Relaxed structures: amorphous SiO2/HfO2 with an oxide layer of 75% Ge and 25% Hg

Each slab has the added oxide between SiO2 below and HfO2 above. Learned potentials melted, quenched and relaxed it. DFT then relaxed only its middle, for up to 12 steps.

A slab (Ge6Hf24Hg2O110Si24), relaxed in r2SCAN:
166
Lattice="10.5 0 0 0 10.5 0 0 0 29" pbc="T T F"
O 5.556 5.339 5.303
O 2.915 6.08 5.33
O 3.831 10.454 5.342
O 4.749 7.971 5.423
O 6.627 9.704 5.446
O 1.243 9.675 5.577
Si 4.431 6.442 5.808
O 9.223 9.119 5.845
O 7.293 3.114 5.855
Si 5.069 9.499 5.882
O 1.045 4.351 5.964
O 0.517 7.113 5.962
Si 2.395 0.167 6.14
O 1.891 1.73 6.195
Si 1.555 5.878 6.219
O 9.864 2.401 6.266
Si 6.113 4.17 6.301
Si 0.204 8.68 6.354
Si 7.862 9.688 6.523
Si 0.844 2.901 6.7
Si 8.362 2.306 6.832
O 4.822 3.277 6.774
O 8.015 0.734 7.011
O 4.457 6.346 7.422
O 5.171 9.845 7.481
O 6.718 4.893 7.64
O 2.683 10.059 7.627
O 7.599 8.615 7.738
O 1.917 5.953 7.8
O 0.293 8.938 7.96
O 8.348 3.036 8.303
O 0.941 3.118 8.313
Si 4.509 2.993 8.353
Si 3.371 5.82 8.485
Si 4.021 10.445 8.463
O 3.85 1.557 8.552
Si 7.117 3.914 8.884
O 3.652 4.265 8.903
O 5.897 2.916 9.17
Si 7.446 8.689 9.389
Si 0.071 8.737 9.572
O 3.151 6.655 9.82
O 6.641 7.345 9.8
Si 1.247 3.259 9.939
O 8.988 8.655 9.914
O 4.131 9.79 9.917
O 7.41 4.827 10.165
O 6.676 9.944 10.167
O 0.69 10.092 10.186
O 1.079 4.842 10.344
O 0.786 7.477 10.376
O 2.702 2.874 10.566
Si 1.828 6.254 10.69
O 0.33 2.152 10.759
Si 6.664 6.106 10.838
Si 5.276 10.332 10.972
O 4.87 1.424 11.156
O 5.147 5.715 11.288
Si 0.802 0.687 11.353
Si 3.415 1.945 11.669
O 2.346 0.722 11.885
O 7.488 6.552 12.125
O 2.591 6.12 12.172
O 5.103 9.816 12.465
O 10.424 0.125 12.597
Si 4.219 6.096 12.573
O 3.533 2.808 13.032
O 9.92 6.53 13.038
O 4.645 7.495 13.256
O 8.496 4.44 13.389
Si 8.42 6.086 13.359
Hg 0.782 7.907 13.376
O 4.682 5.202 13.857
O 9.268 1.938 13.999
Si 9.875 0.426 14.103
Hf 4.218 9.374 14.193
O 8.741 9.754 14.342
O 2.221 9.081 14.359
O 6.012 2.771 14.51
Ge 4.24 2.507 14.6
Ge 9.339 3.573 14.611
O 7.606 6.546 14.692
O 4.148 0.776 14.883
O 6.065 8.765 15.048
Hf 5.629 6.588 15.05
O 0.478 0.343 15.296
O 0.07 4.378 15.512
Hg 1.874 5.89 15.585
Ge 7.52 9.559 15.574
O 3.68 3.638 15.81
O 3.941 7.552 15.755
Ge 6.871 2.308 15.919
O 0.441 7.72 15.853
O 8.328 3.296 16.105
Ge 1.124 9.356 16.09
O 7.193 0.645 16.197
O 7.874 8.73 17.076
O 5.652 5.953 17.163
O 2.517 9.413 17.211
O 6.008 2.681 17.407
O 8.402 5.857 17.503
O 0.441 2.542 17.563
O 0.434 5.848 17.644
O 3.151 5.77 17.601
O 0.001 9.389 17.571
Hf 9.77 4.14 17.68
O 3.473 1.988 17.822
Hf 4.231 3.982 17.765
Hf 9.558 7.498 17.772
Hf 4.1 7.642 17.802
O 5.097 9.572 17.794
Ge 4.146 0.47 18.367
Hf 6.933 5.833 18.902
O 7.93 0.538 19.048
O 8.145 3.876 18.974
Hf 6.946 9.32 19.006
Hf 1.59 2.211 19.079
Hf 1.34 9.383 19.116
Hf 7.021 2.266 19.196
O 2.784 3.968 19.209
Hf 1.731 5.762 19.165
O 2.699 7.673 19.206
O 8.059 7.657 19.274
O 5.55 4.201 19.436
O 5.523 7.503 19.351
O 2.796 0.302 19.451
O 0.187 7.595 19.525
O 0.339 0.615 19.633
O 5.439 0.8 19.555
O 0.272 4.16 19.565
O 1.396 2.354 21.201
O 6.646 2.354 21.199
O 1.397 5.854 21.203
O 6.647 5.856 21.2
O 1.4 9.349 21.205
O 6.648 9.352 21.201
O 4.12 2.362 21.394
O 9.369 2.353 21.393
O 4.118 5.864 21.396
O 9.37 5.857 21.397
O 4.12 9.359 21.396
O 9.371 9.353 21.396
Hf 5.235 0.61 21.682
Hf 10.485 0.604 21.683
Hf 5.234 4.113 21.682
Hf 10.484 4.105 21.683
Hf 5.237 7.611 21.685
Hf 10.489 7.605 21.688
Hf 2.649 2.36 22.785
Hf 7.897 2.353 22.783
Hf 2.649 5.861 22.788
Hf 7.9 5.854 22.785
Hf 2.652 9.358 22.789
Hf 7.9 9.353 22.785
O 1.354 0.61 23.158
O 3.795 0.612 23.207
O 6.602 0.608 23.157
O 9.044 0.604 23.207
O 1.353 4.11 23.158
O 3.795 4.112 23.209
O 6.603 4.109 23.157
O 9.044 4.102 23.206
O 1.358 7.605 23.164
O 3.801 7.612 23.215
O 6.607 7.606 23.159
O 9.049 7.606 23.213

A slab (Ge6Hf24Hg2O110Si24), relaxed in r2SCAN:
166
Lattice="10.5 0 0 0 10.5 0 0 0 29" pbc="T T F"
O 7.792 6.409 5.311
O 9.318 0.576 5.424
O 5.131 6.697 5.418
O 0.735 9.336 5.448
O 4.4 3.028 5.501
O 6.5 4.325 5.463
O 9.634 3.344 5.594
O 7.236 1.981 5.749
O 1.735 3.892 5.686
O 2.828 7.731 5.707
O 10.344 5.91 5.801
Si 6.416 5.857 5.885
Si 8.843 1.992 6.084
Si 5.953 2.95 6.065
O 9.013 8.357 6.064
Si 0.259 4.372 6.205
Si 9.833 9.723 6.16
Si 9.035 6.769 6.266
Si 2.049 9.017 6.305
Si 3.193 3.701 6.414
O 2.794 10.474 6.413
Si 3.943 6.858 6.521
O 3.531 5.275 6.895
O 3.059 2.506 7.536
O 6.294 5.914 7.514
O 9.304 1.963 7.653
O 5.747 2.725 7.654
Si 2.815 0.906 7.766
O 0.318 4.396 7.832
O 8.743 6.346 7.838
O 4.352 7.884 7.757
O 1.593 8.544 7.788
O 9.842 10.011 7.76
Si 10.226 0.905 8.487
O 1.346 0.961 8.456
Si 7.461 5.685 8.616
O 3.918 0.04 8.651
O 7.516 4.09 8.933
Si 4.266 8.935 9.027
Si 6.314 3.001 9.129
Si 0.58 4.968 9.311
O 1.179 6.466 9.307
Si 1.524 8.039 9.312
O 6.826 1.608 9.776
O 7.201 6.622 9.915
O 3.005 8.358 9.906
O 5.657 8.812 9.869
O 9.689 0.718 9.985
O 5.12 3.688 9.997
O 1.674 3.978 9.978
O 0.415 8.822 10.184
O 9.762 4.905 10.304
O 8.27 9.037 10.471
Si 6.94 8.082 10.61
Si 9.698 9.745 10.702
Si 4.692 4.248 11.443
O 4.648 5.879 11.381
O 1.365 1.788 11.454
Si 1.765 3.355 11.468
Hg 7.222 1.548 11.717
O 3.302 3.578 11.942
Si 9.791 4.907 11.944
O 6.672 7.924 12.193
O 9.957 10.196 12.248
O 0.589 4.034 12.379
O 10.145 6.429 12.41
O 5.858 3.835 12.485
O 3.679 8.608 12.543
O 8.415 4.375 12.644
Ge 3.977 6.877 12.628
O 2.361 6.184 12.667
Ge 0.686 0.864 12.778
O 2.202 0.159 13.327
Si 0.976 6.71 13.342
Si 7.131 3.755 13.475
O 1.139 8.322 13.464
Si 2.535 9.128 13.602
O 7.366 2.113 13.723
Hg 7.88 7.875 13.838
O 10.488 1.711 14.083
O 4.914 6.775 14.134
O 0.738 6.039 14.747
O 6.698 4.441 14.862
O 3.166 8.782 15.079
O 6.041 9.43 15.143
O 4.886 1.565 15.232
Ge 4.819 8.198 15.167
Hf 6.776 0.904 15.639
O 8.901 7.783 15.582
O 2.117 2.958 15.682
O 8.687 0.229 15.762
Hf 0.546 1.657 16.006
Ge 3.397 1.794 16.044
O 9.085 4.512 15.956
O 2.197 0.464 16.13
Hf 10.113 6.198 16.333
Ge 7.471 4.189 16.447
O 4.867 7.547 16.825
O 7.232 2.55 16.962
Hf 9.048 9.383 17.197
O 0.231 0.111 17.425
O 1.161 5.579 17.413
O 0.185 8.05 17.408
O 6.586 0.241 17.51
O 6.712 5.389 17.577
O 3.633 2.246 17.728
O 3.904 4.921 17.743
O 0.427 2.687 17.755
Ge 5.069 6.091 17.864
O 7.501 8.239 17.949
Hf 1.861 9.355 17.922
O 3.827 9.892 17.95
Hf 2.153 3.965 18.221
O 9.245 5.772 18.335
Hf 5.646 9.136 18.276
O 8.849 0.09 18.952
Hf 7.771 6.696 19.22
O 5.579 7.128 19.239
Hf 0.083 1.34 19.257
Hf 7.23 1.397 19.279
Hf 0.561 6.536 19.257
O 1.84 0.125 19.388
Hf 3.793 1.096 19.377
O 1.934 7.988 19.437
O 5.512 2.393 19.71
O 2.126 2.507 19.765
O 8.918 2.509 19.753
O 1.742 5.06 19.762
O 9.243 7.787 19.843
O 5.625 10.294 19.82
O 0.3 1.364 21.402
O 3.797 1.365 21.402
O 7.298 1.365 21.404
O 0.3 6.615 21.394
O 3.801 6.616 21.394
O 7.302 6.616 21.396
O 0.3 3.891 21.592
O 3.797 3.891 21.589
O 7.299 3.892 21.592
O 0.3 9.143 21.592
O 3.805 9.144 21.591
O 7.303 9.145 21.588
Hf 2.048 2.773 21.884
Hf 5.548 2.776 21.881
Hf 9.048 2.776 21.883
Hf 2.052 8.028 21.875
Hf 5.553 8.028 21.875
Hf 9.05 8.027 21.878
Hf 0.301 0.111 22.986
Hf 3.803 0.111 22.985
Hf 7.302 0.112 22.985
Hf 0.301 5.363 22.979
Hf 3.799 5.364 22.977
Hf 7.3 5.364 22.979
O 2.049 6.656 23.347
O 5.55 6.659 23.349
O 2.048 1.404 23.36
O 5.545 1.408 23.358
O 9.052 1.406 23.358
O 2.05 4.214 23.409
O 5.548 4.218 23.404
O 9.049 4.216 23.407
O 9.053 6.657 23.351
O 2.053 9.462 23.405
O 5.555 9.464 23.407
O 9.048 9.463 23.41

A slab (Ge6Hf24Hg2O110Si24), relaxed in r2SCAN:
166
Lattice="10.5 0 0 0 10.5 0 0 0 29" pbc="T T F"
O 3.676 7.601 5.121
O 5.307 5.463 5.336
O 3.082 10.198 5.255
O 2.122 2.226 5.418
O 2.661 4.949 5.412
O 0.123 4.007 5.613
O 5.762 9.239 5.628
Si 3.829 6.07 5.718
O 0.396 0.261 5.846
Si 4.127 9.036 5.8
O 7.866 4.524 5.87
O 7.292 7.121 5.861
O 8.358 9.813 5.925
Si 1.979 0.696 5.994
O 8.884 2.026 5.971
Si 1.704 3.715 5.974
Si 6.698 5.622 6.217
Si 9.169 3.607 6.295
Si 7.172 8.71 6.294
Si 9.377 0.523 6.423
O 3.804 6.419 7.301
O 4.008 9.13 7.417
O 2.336 0.606 7.588
O 1.901 3.538 7.577
O 6.119 5.39 7.769
O 9.402 3.874 7.88
O 7.287 8.563 7.928
O 9.405 0.626 8.05
O 8.967 6.445 8.164
Si 3.455 10.267 8.412
Si 4.685 5.792 8.492
Si 9.754 5.168 8.785
O 0.86 5.498 8.837
Si 8.414 7.812 8.838
O 4.608 0.813 8.935
Si 2.037 4.357 8.974
O 3.635 4.676 9.09
O 9.438 8.939 9.345
Si 9.401 0.063 9.544
O 2.797 9.502 9.67
O 4.955 6.704 9.794
O 8.171 0.885 10.201
O 7.678 7.303 10.179
O 9.367 4.915 10.333
O 1.612 3.67 10.388
O 0.18 0.305 10.483
Si 4.662 1.144 10.512
O 3.205 1.766 10.736
O 5.903 2.108 10.82
Si 3.208 9.392 11.234
Si 7.414 1.759 11.341
Si 4.644 6.836 11.388
O 4.601 10.259 11.401
Si 2.204 2.71 11.55
O 3.423 7.852 11.624
O 8.124 3.174 11.745
Si 8.92 4.581 11.84
Si 7.493 7.341 11.759
Si 0.685 0.324 12.02
O 4.3 5.454 12.109
O 5.936 7.468 12.111
O 2.027 9.94 12.166
O 1.026 1.883 12.288
O 8.039 5.907 12.354
O 7.305 0.726 12.539
O 8.223 8.584 12.451
O 3.091 3.317 12.724
O 9.972 4.626 13.09
O 10.138 10.245 13.089
Si 4.164 4.359 13.286
O 5.648 3.692 13.513
Si 9.188 9.078 13.663
O 9.929 7.707 14.11
Hg 6.269 0.55 14.179
Hf 9.402 5.88 14.543
O 3.447 4.829 14.648
Ge 6.707 3.741 14.921
O 7.924 2.439 15.031
O 7.616 5.202 15.021
O 8.376 9.639 14.954
O 5.253 6.631 15.507
O 2.416 7.094 15.619
O 1.836 9.953 15.808
O 10.409 1.942 16.04
Ge 3.696 5.919 15.974
O 5.915 0.306 16.155
O 3.152 1.898 16.219
O 5.676 3.399 16.224
O 10.263 5.867 16.378
O 8.027 7.351 16.425
Ge 8.766 2.119 16.556
Ge 2.024 8.45 16.613
Hf 7.506 9.499 16.741
Hf 1.507 1.121 16.844
Ge 6.384 6.754 16.823
Hf 4.847 1.854 17.092
Hg 0.787 4.383 17.255
O 8.33 0.691 17.525
O 5.912 8.379 17.484
O 3.556 5.313 17.574
O 0.52 8.421 17.578
O 8.577 3.406 17.677
O 6.352 5.471 17.916
Hf 9.438 7.101 18.025
O 3.036 8.593 18.049
O 1.531 2.828 18.241
O 8.456 8.889 18.467
O 4.77 0.383 18.578
O 1.393 0.379 18.751
O 4.829 2.974 18.781
O 8.889 5.61 19.049
Hf 4.939 5.045 19.272
Hf 4.834 8.813 19.256
O 0.866 6.88 19.468
Hf 1.42 8.981 19.511
Hf 8.404 3.644 19.639
O 4.811 6.963 19.662
Hf 8.412 0.176 19.799
O 7.138 1.83 19.846
O 9.678 1.825 19.942
Hf 1.285 2.029 20.075
Hf 5.09 1.505 20.175
Ge 1.367 5.435 20.234
O 0.131 4.136 20.323
O 2.939 4.696 20.269
O 6.497 9.732 20.305
O 6.611 4.327 20.372
O 3.166 9.308 20.429
O 10.166 9.552 20.394
O 3.155 1.899 20.58
O 1.4 0.39 22.026
O 4.9 0.393 22.021
O 8.391 0.392 22.023
O 1.402 5.642 22.031
O 4.904 5.645 22.033
O 8.393 5.643 22.035
O 1.404 3.113 22.22
O 4.901 3.116 22.225
O 8.399 3.117 22.223
O 1.403 8.363 22.222
O 4.906 8.363 22.225
O 8.402 8.363 22.222
Hf 3.153 4.229 22.513
Hf 6.651 4.233 22.516
Hf 10.153 4.23 22.512
Hf 3.155 9.477 22.506
Hf 6.652 9.479 22.506
Hf 10.152 9.478 22.508
Hf 1.402 1.64 23.609
Hf 4.901 1.639 23.609
Hf 8.399 1.642 23.608
Hf 1.403 6.893 23.614
Hf 4.904 6.892 23.619
Hf 8.402 6.893 23.618
O 3.154 0.343 23.979
O 6.647 0.346 23.98
O 10.145 0.345 23.979
O 3.15 2.785 24.039
O 6.65 2.788 24.039
O 10.153 2.786 24.032
O 3.153 5.595 23.988
O 6.65 5.596 23.997
O 10.153 5.596 23.986
O 3.153 8.037 24.037
O 6.655 8.041 24.041
O 10.153 8.039 24.037

A slab (Ge6Hf24Hg2O110Si24), relaxed in r2SCAN:
166
Lattice="10.5 0 0 0 10.5 0 0 0 29" pbc="T T F"
O 2.317 4.683 5.115
O 4.77 3.497 5.309
O 10.159 4.002 5.277
O 4.715 6.122 5.386
O 7.372 3.883 5.667
Si 3.841 4.795 5.707
O 1.594 2.268 5.889
Si 1.159 3.825 5.904
O 6.919 7.622 5.919
O 6.469 1.469 6.141
Si 6.066 3.047 6.192
Si 8.874 3.632 6.229
O 2.811 0.039 6.261
O 8.157 9.908 6.262
Si 5.41 7.195 6.396
O 8.982 2.022 6.522
O 4.389 8.449 6.464
O 9.612 7.793 6.676
Si 7.846 0.887 6.818
Si 8.081 8.376 6.803
Si 2.26 1.358 7.038
Si 3.17 9.232 7.155
O 3.602 4.779 7.307
O 1.856 8.238 7.321
O 1.033 4.197 7.49
O 8.996 4.578 7.552
O 3.384 2.216 7.85
O 5.712 3.369 7.763
Si 0.318 7.854 7.797
O 5.585 6.609 7.911
O 1.217 0.791 8.14
Si 4.162 3.597 8.249
O 7.768 0.681 8.404
Si 10.361 4.846 8.404
O 7.567 8.204 8.363
O 3.718 9.927 8.531
O 0.245 6.421 8.57
O 10.392 9.069 8.773
Si 6.513 7.179 9.105
Si 0.621 10.387 9.347
O 5.359 1.576 9.376
Si 4.517 0.195 9.749
Si 6.805 0.859 9.675
O 4.011 4.026 9.773
O 10.341 4.161 9.85
O 7.477 6.133 9.88
O 10.094 0.913 10
O 2.614 7.218 10.1
O 5.989 9.98 10.108
O 5.358 7.503 10.223
O 1.558 9.72 10.512
O 7.689 1.578 10.806
O 3.643 0.63 11.039
Si 4.007 7.114 10.998
Si 4.64 4.177 11.246
O 6.268 4.196 11.21
Si 1.962 8.302 11.189
Si 9.236 1.379 11.252
Si 7.361 5.402 11.317
Si 10.214 4.205 11.472
O 4.142 5.662 11.746
O 8.833 4.998 11.807
O 9.857 2.683 11.948
O 3.427 8.289 12.019
O 0.807 7.643 12.091
O 4.094 2.996 12.195
O 1.022 4.731 12.184
O 9.304 0.188 12.336
Si 3.537 1.472 12.436
O 6.838 6.418 12.474
O 1.931 1.604 12.849
Hg 9.815 8.304 13.233
O 4.323 0.779 13.648
Hg 2.003 5.635 13.672
O 7.367 1.474 13.84
Ge 8.712 0.37 13.983
Ge 6.674 5.962 14.142
O 6.045 4.299 14.311
Ge 1.189 1.736 14.425
O 8.396 9.214 14.384
O 10.15 0.963 14.844
O 8.291 6.366 14.757
O 5.538 7.057 14.798
Ge 6.8 2.788 14.865
O 0.745 3.38 14.952
O 8.322 3.592 15.212
O 2.964 6.362 15.256
Hf 4.124 0.317 15.603
O 2.321 1.121 15.589
O 3.928 8.847 15.745
Si 4.224 7.238 15.757
O 5.688 1.941 15.917
Ge 9.842 3.608 15.985
Ge 8.974 6.744 16.308
O 10.145 8.012 16.393
O 10.113 5.303 16.555
O 4.722 6.677 17.245
O 9.71 2.74 17.481
O 4.432 0.459 17.601
O 7.742 6.568 17.576
O 7.247 0.482 17.828
O 7.105 3.608 17.922
O 4.565 3.652 17.891
O 2.052 7.02 17.923
Hf 0.8 8.728 17.983
O 1.908 10.482 17.96
Hf 5.828 1.865 18.12
O 1.647 3.56 18.15
Hf 5.788 5.223 18.192
Hf 0.797 5.442 18.404
O 9.971 10.211 18.421
Hf 0.621 1.556 18.451
O 10.218 7.343 18.967
Hf 3.405 0.002 19.401
Hf 8.274 0.108 19.407
Hf 8.451 3.413 19.437
O 9.644 5.01 19.446
Hf 3.263 3.538 19.466
Hf 8.404 6.918 19.538
Hf 3.377 7.195 19.499
O 4.456 8.809 19.49
O 4.43 1.817 19.694
O 4.45 5.42 19.664
O 9.651 1.805 19.789
O 7.103 5.315 19.901
O 7.578 8.729 19.874
O 1.893 8.774 19.901
O 1.933 1.753 19.95
O 7.079 1.846 19.96
O 1.963 5.335 20.002
O 3.092 0.038 21.601
O 8.344 0.031 21.609
O 3.09 3.54 21.605
O 8.341 3.537 21.608
O 3.086 7.047 21.603
O 8.338 7.036 21.607
O 0.567 0.039 21.796
O 5.818 0.038 21.801
O 0.565 3.54 21.797
O 5.818 3.538 21.802
O 0.562 7.04 21.796
O 5.813 7.038 21.799
Hf 1.683 1.789 22.086
Hf 6.933 1.787 22.094
Hf 1.679 5.292 22.087
Hf 6.93 5.29 22.093
Hf 1.682 8.79 22.085
Hf 6.931 8.788 22.092
Hf 4.346 0.036 23.186
Hf 9.6 0.035 23.188
Hf 4.346 3.537 23.189
Hf 9.598 3.537 23.189
Hf 4.343 7.039 23.187
Hf 9.595 7.038 23.189
O 0.247 1.787 23.609
O 3.054 1.79 23.558
O 5.494 1.787 23.615
O 8.307 1.79 23.564
O 0.244 5.289 23.612
O 3.05 5.293 23.558
O 5.491 5.288 23.615
O 8.304 5.29 23.563
O 0.246 8.788 23.612
O 3.053 8.794 23.558
O 5.494 8.786 23.614
O 8.304 8.787 23.565

A slab (Ge6Hf24Hg2O110Si24), relaxed in r2SCAN:
166
Lattice="10.5 0 0 0 10.5 0 0 0 29" pbc="T T F"
O 1.498 8.148 5.162
O 4.139 8.991 5.292
O 9.318 9.075 5.264
O 6.758 9.815 5.531
O 3.448 6.298 5.582
Si 2.994 7.885 5.765
Si 0.307 8.926 5.953
O 0.81 10.486 6.056
Si 5.265 9.789 6.218
Si 8.231 9.89 6.19
O 5.073 0.924 6.392
O 8.931 0.849 6.581
O 4.364 3.748 6.622
O 0.397 2.699 6.834
Si 3.603 5.219 6.843
Si 0.012 1.104 6.944
Si 4.455 2.186 7.229
O 2.082 4.79 7.273
O 2.952 1.601 7.428
O 2.825 8.132 7.373
O 10.45 8.149 7.371
O 5.263 8.869 7.595
O 8.076 9.159 7.623
Si 1.056 3.74 7.943
O 4.382 6.175 7.95
O 8.307 6.559 8.042
Si 4.171 7.804 8.231
Si 9.045 8.014 8.201
O 0.596 0.721 8.443
O 5.297 2.321 8.628
O 6.665 4.502 8.743
O 10.365 4.466 8.749
Si 2.056 1.378 8.761
O 1.806 2.934 9.164
Si 7.549 5.767 9.273
Si 5.934 3.372 9.706
O 9.403 8.078 9.759
O 3.933 8.226 9.756
O 2.821 0.572 9.877
O 9.678 2.452 10.181
Si 9.802 4.076 10.196
O 6.642 6.779 10.186
O 8.53 5.05 10.347
O 4.687 3.975 10.564
O 6.905 2.734 10.887
O 9.411 10.386 10.858
Si 9.238 8.825 11.168
Si 9.934 1.323 11.325
Si 3.704 8.406 11.347
Si 2.599 0.759 11.473
O 0.162 4.456 11.467
O 1.011 1.098 11.743
Si 6.617 7.425 11.693
O 2.445 7.457 11.719
O 7.749 8.588 11.747
Si 3.923 3.575 11.935
O 3.467 2.005 11.989
O 5.131 8.004 12.007
O 3.245 9.858 11.96
O 2.623 4.502 12.076
O 10.387 8.253 12.155
Si 7.465 2.566 12.44
O 8.936 1.826 12.505
Si 1.147 4.603 12.699
Si 1.213 7.56 12.767
O 6.982 6.384 12.852
O 6.425 1.585 13.208
O 4.853 3.851 13.232
O 7.74 3.943 13.233
O 0.953 6.075 13.336
O 0.869 3.488 13.819
Si 7.499 5.363 13.983
O 1.74 8.423 14.015
O 8.933 5.9 14.622
Ge 6.22 0.983 14.816
Hg 3.782 3.328 14.841
O 4.689 0.065 14.862
O 1.425 0.664 14.852
O 7.391 10.182 15.012
O 6.454 5.206 15.194
Ge 1.287 9.514 15.251
Hf 0.554 2.392 15.405
O 9.317 1.451 15.711
O 10.088 9.126 15.667
Ge 8.807 10.348 15.995
O 5.987 2.206 16.052
O 2.355 2.955 16.219
Hg 4.95 5.966 16.197
O 9.781 3.892 16.317
Ge 9.555 5.638 16.251
O 2.711 9.066 16.355
Ge 4.343 9.895 16.432
O 5.728 8.806 16.854
O 0.343 6.615 17.194
O 8.36 6.363 17.32
O 3.505 6.318 17.546
O 4.049 0.71 17.569
O 8.415 9.777 17.627
O 0.602 1.568 17.767
O 7.789 1.634 18.002
Hf 6.069 2.752 18.043
O 4.19 3.677 18.077
O 7.576 4.105 18.079
O 0.675 9.128 18.127
Hf 9.413 8.009 18.174
Hf 2.298 2.794 18.261
Hf 9.367 2.916 18.291
O 0.718 4.014 18.282
Hf 2.348 7.974 18.264
Ge 5.873 8.226 18.584
O 4.117 8.77 18.659
O 7.549 7.807 18.992
O 5.624 6.539 19.129
Hf 4.083 5.234 19.432
Hf 7.617 5.654 19.422
Hf 0.644 0.193 19.486
Hf 7.816 0.278 19.494
O 5.803 1.398 19.525
Hf 4.126 0.156 19.567
Hf 0.622 5.442 19.62
O 2.447 1.355 19.651
O 2.279 6.593 19.679
O 9.58 6.689 19.713
O 9.491 1.461 19.796
O 6.005 9.475 19.936
O 2.448 4.064 20.009
O 5.891 4.242 19.975
O 9.311 4.187 19.953
O 2.283 9.382 20.003
O 9.422 9.436 19.976
O 0.652 0.078 21.646
O 4.137 0.07 21.64
O 7.657 0.072 21.645
O 0.653 5.327 21.641
O 4.153 5.323 21.644
O 7.635 5.326 21.645
O 0.647 2.804 21.843
O 4.146 2.794 21.827
O 7.641 2.8 21.833
O 4.15 8.046 21.835
O 0.652 8.05 21.833
O 7.653 8.05 21.843
Hf 2.4 3.917 22.124
Hf 5.892 3.919 22.128
Hf 9.394 3.915 22.126
Hf 2.401 9.168 22.126
Hf 5.9 9.161 22.125
Hf 9.403 9.169 22.132
Hf 0.648 1.331 23.229
Hf 4.144 1.33 23.221
Hf 7.644 1.333 23.224
Hf 0.652 6.583 23.224
Hf 4.149 6.58 23.228
Hf 7.648 6.579 23.23
O 2.396 0.039 23.601
O 5.894 0.039 23.588
O 9.402 0.041 23.603
O 2.401 5.29 23.595
O 5.894 5.288 23.606
O 9.397 5.29 23.592
O 2.401 2.482 23.652
O 5.891 2.48 23.652
O 9.39 2.481 23.651
O 2.399 7.732 23.654
O 5.899 7.73 23.655
O 9.404 7.73 23.655
